Relaxed structures from a DFT study of CH2CNHC adsorbed on Ru(0001)

They can include metastable forms and reference structures, such as a clean host or a free molecule. Learned potentials proposed many of the starting structures, and made any amorphous part.

A slab (C3H3NRu64), relaxed in rev-vdW-DF2 with the first 32 atoms held:
71
Lattice="10.8425 0 0 -5.4212 9.3898 0 0 0 22.5" pbc="T T F"
Ru 0 1.565 6
Ru 2.711 1.565 6
Ru 5.421 1.565 6
Ru 8.132 1.565 6
Ru -1.355 3.912 6
Ru 1.355 3.912 6
Ru 4.066 3.912 6
Ru 6.777 3.912 6
Ru -2.711 6.26 6
Ru 0 6.26 6
Ru 2.711 6.26 6
Ru 5.421 6.26 6
Ru -4.066 8.607 6
Ru -1.355 8.607 6
Ru 1.355 8.607 6
Ru 4.066 8.607 6
Ru 1.355 0.783 8.138
Ru 4.066 0.783 8.138
Ru 6.777 0.783 8.138
Ru 9.487 0.783 8.138
Ru 0 3.13 8.138
Ru 2.711 3.13 8.138
Ru 5.421 3.13 8.138
Ru 8.132 3.13 8.138
Ru -1.355 5.477 8.138
Ru 1.355 5.477 8.138
Ru 4.066 5.477 8.138
Ru 6.777 5.477 8.138
Ru -2.711 7.825 8.138
Ru 0 7.825 8.138
Ru 2.711 7.825 8.138
Ru 5.421 7.825 8.138
Ru -1.334 8.61 10.242
Ru 0.004 1.566 10.255
Ru 2.721 1.573 10.279
Ru 5.438 1.554 10.259
Ru 8.145 1.568 10.274
Ru -1.341 3.902 10.273
Ru 1.359 3.909 10.269
Ru 4.074 3.912 10.274
Ru 6.782 3.91 10.264
Ru -2.704 6.229 10.255
Ru 0.006 6.274 10.283
Ru 2.718 6.255 10.268
Ru 5.423 6.259 10.261
Ru -4.074 8.615 10.265
Ru 1.348 8.602 10.289
Ru 4.081 8.6 10.277
Ru 6.833 0.804 12.332
Ru 9.469 0.792 12.323
Ru 0.017 3.115 12.332
Ru 2.723 3.144 12.342
Ru 5.426 3.118 12.332
Ru 8.138 3.144 12.331
Ru -1.348 5.421 12.328
Ru 6.776 5.439 12.319
Ru 1.345 5.499 12.34
Ru 4.066 5.474 12.33
Ru -2.742 7.748 12.306
Ru 2.682 7.82 12.335
Ru 1.379 0.812 12.406
Ru 4.078 0.906 12.383
Ru 5.421 7.826 12.409
Ru 0.037 7.797 12.455
C -1.408 8.709 13.567
C -3.824 8.926 14.013
N -2.543 8.395 14.372
C 5.855 8.268 14.545
H 5.035 8.91 14.877
H -2.481 7.667 15.097
H 6.002 7.381 15.181

A slab (C3H3NRu64), relaxed in rev-vdW-DF2 with the first 32 atoms held:
71
Lattice="10.8425 0 0 -5.4212 9.3898 0 0 0 22.5" pbc="T T F"
Ru 0 1.565 6
Ru 2.711 1.565 6
Ru 5.421 1.565 6
Ru 8.132 1.565 6
Ru -1.355 3.912 6
Ru 1.355 3.912 6
Ru 4.066 3.912 6
Ru 6.777 3.912 6
Ru -2.711 6.26 6
Ru 0 6.26 6
Ru 2.711 6.26 6
Ru 5.421 6.26 6
Ru -4.066 8.607 6
Ru -1.355 8.607 6
Ru 1.355 8.607 6
Ru 4.066 8.607 6
Ru 1.355 0.783 8.138
Ru 4.066 0.783 8.138
Ru 6.777 0.783 8.138
Ru 9.487 0.783 8.138
Ru 0 3.13 8.138
Ru 2.711 3.13 8.138
Ru 5.421 3.13 8.138
Ru 8.132 3.13 8.138
Ru -1.355 5.477 8.138
Ru 1.355 5.477 8.138
Ru 4.066 5.477 8.138
Ru 6.777 5.477 8.138
Ru -2.711 7.825 8.138
Ru 0 7.825 8.138
Ru 2.711 7.825 8.138
Ru 5.421 7.825 8.138
Ru 2.732 6.263 10.242
Ru 0.005 1.563 10.264
Ru 2.725 1.554 10.273
Ru 5.425 1.562 10.269
Ru 8.14 1.565 10.274
Ru -1.354 3.912 10.261
Ru 1.362 3.882 10.255
Ru 4.072 3.927 10.283
Ru 6.784 3.908 10.268
Ru -2.696 6.253 10.277
Ru -0.008 6.267 10.266
Ru 5.414 6.255 10.289
Ru -4.053 8.61 10.274
Ru -1.351 8.609 10.255
Ru 1.366 8.615 10.279
Ru 4.083 8.597 10.259
Ru 1.362 0.796 12.331
Ru 4.083 0.768 12.332
Ru 6.789 0.797 12.342
Ru 9.492 0.771 12.332
Ru 0 3.092 12.319
Ru 2.718 3.074 12.328
Ru 8.132 3.127 12.329
Ru 5.411 3.151 12.34
Ru 1.324 5.401 12.306
Ru 6.748 5.472 12.335
Ru -2.729 7.835 12.323
Ru 5.477 7.846 12.332
Ru -1.355 5.479 12.409
Ru 0.024 7.853 12.406
Ru 2.723 7.949 12.383
Ru 4.103 5.449 12.455
C 2.658 6.362 13.566
C 0.241 6.578 14.014
N 1.524 6.048 14.372
C -0.92 5.917 14.546
H -1.741 6.558 14.879
H 1.584 5.317 15.094
H -0.77 5.03 15.182

A slab (C3H3NRu64), relaxed in rev-vdW-DF2 with the first 32 atoms held:
71
Lattice="10.8425 0 0 -5.4212 9.3898 0 0 0 22.5" pbc="T T F"
Ru 0 1.565 6
Ru 2.711 1.565 6
Ru 5.421 1.565 6
Ru 8.132 1.565 6
Ru -1.355 3.912 6
Ru 1.355 3.912 6
Ru 4.066 3.912 6
Ru 6.777 3.912 6
Ru -2.711 6.26 6
Ru 0 6.26 6
Ru 2.711 6.26 6
Ru 5.421 6.26 6
Ru -4.066 8.607 6
Ru -1.355 8.607 6
Ru 1.355 8.607 6
Ru 4.066 8.607 6
Ru 1.355 0.783 8.138
Ru 4.066 0.783 8.138
Ru 6.777 0.783 8.138
Ru 9.487 0.783 8.138
Ru 0 3.13 8.138
Ru 2.711 3.13 8.138
Ru 5.421 3.13 8.138
Ru 8.132 3.13 8.138
Ru -1.355 5.477 8.138
Ru 1.355 5.477 8.138
Ru 4.066 5.477 8.138
Ru 6.777 5.477 8.138
Ru -2.711 7.825 8.138
Ru 0 7.825 8.138
Ru 2.711 7.825 8.138
Ru 5.421 7.825 8.138
Ru 5.425 1.546 10.249
Ru -1.335 8.587 10.232
Ru 1.354 8.592 10.245
Ru 0.003 1.577 10.27
Ru 2.723 1.562 10.283
Ru 8.123 1.561 10.277
Ru -1.347 3.911 10.277
Ru 1.37 3.912 10.26
Ru 4.049 3.927 10.266
Ru 6.807 3.927 10.251
Ru 0.007 6.25 10.278
Ru -2.706 6.263 10.266
Ru 2.719 6.259 10.275
Ru 5.429 6.258 10.268
Ru -4.052 8.608 10.267
Ru 4.071 8.614 10.272
Ru 1.314 0.772 12.335
Ru 9.512 0.767 12.329
Ru 0.045 3.14 12.33
Ru 5.445 3.242 12.313
Ru -1.351 5.5 12.332
Ru 1.373 5.481 12.334
Ru 4.061 5.54 12.338
Ru 6.787 5.525 12.322
Ru 0.009 7.825 12.325
Ru 5.427 7.829 12.328
Ru -2.694 7.851 12.328
Ru 2.703 7.858 12.325
Ru 4.011 0.735 12.398
Ru 6.783 0.785 12.409
Ru 8.14 3.137 12.397
Ru 2.724 3.106 12.471
C 4.175 2.225 13.664
C 6.615 2.041 14.034
N 5.337 2.594 14.383
C 7.775 2.696 14.561
H 8.616 2.061 14.851
H 5.287 3.316 15.116
H 7.641 3.577 15.208

A slab (C3H3NRu64), relaxed in rev-vdW-DF2 with the first 32 atoms held:
71
Lattice="10.8425 0 0 -5.4212 9.3898 0 0 0 22.5" pbc="T T F"
Ru 0 1.565 6
Ru 2.711 1.565 6
Ru 5.421 1.565 6
Ru 8.132 1.565 6
Ru -1.355 3.912 6
Ru 1.355 3.912 6
Ru 4.066 3.912 6
Ru 6.777 3.912 6
Ru -2.711 6.26 6
Ru 0 6.26 6
Ru 2.711 6.26 6
Ru 5.421 6.26 6
Ru -4.066 8.607 6
Ru -1.355 8.607 6
Ru 1.355 8.607 6
Ru 4.066 8.607 6
Ru 1.355 0.783 8.138
Ru 4.066 0.783 8.138
Ru 6.777 0.783 8.138
Ru 9.487 0.783 8.138
Ru 0 3.13 8.138
Ru 2.711 3.13 8.138
Ru 5.421 3.13 8.138
Ru 8.132 3.13 8.138
Ru -1.355 5.477 8.138
Ru 1.355 5.477 8.138
Ru 4.066 5.477 8.138
Ru 6.777 5.477 8.138
Ru -2.711 7.825 8.138
Ru 0 7.825 8.138
Ru 2.711 7.825 8.138
Ru 5.421 7.825 8.138
Ru 2.731 1.567 10.244
Ru 0.004 1.562 10.277
Ru 5.422 1.562 10.269
Ru 8.145 1.561 10.267
Ru -1.358 3.903 10.26
Ru 1.376 3.896 10.274
Ru 4.076 3.906 10.256
Ru 6.788 3.91 10.273
Ru 0.006 6.247 10.267
Ru -2.705 6.252 10.274
Ru 2.716 6.252 10.272
Ru 5.421 6.26 10.274
Ru -4.062 8.595 10.279
Ru -1.351 8.604 10.261
Ru 1.36 8.603 10.262
Ru 4.073 8.607 10.269
Ru 6.778 0.786 12.331
Ru 9.459 0.763 12.333
Ru 8.116 3.118 12.324
Ru 5.442 3.153 12.324
Ru -1.374 5.491 12.315
Ru 1.374 5.525 12.326
Ru 4.064 5.476 12.338
Ru 6.775 5.474 12.328
Ru -2.712 7.777 12.328
Ru -0.01 7.83 12.327
Ru 2.709 7.83 12.324
Ru 5.411 7.809 12.332
Ru 1.287 0.73 12.364
Ru 4.174 0.693 12.407
Ru -0.055 3.153 12.416
Ru 2.682 3.238 12.487
C 2.84 1.489 13.536
C 1.358 2.982 14.1
N 1.755 1.633 14.402
C 0.208 3.56 14.654
H 0.141 4.64 14.785
H 1.603 1.134 15.289
H -0.415 2.969 15.338
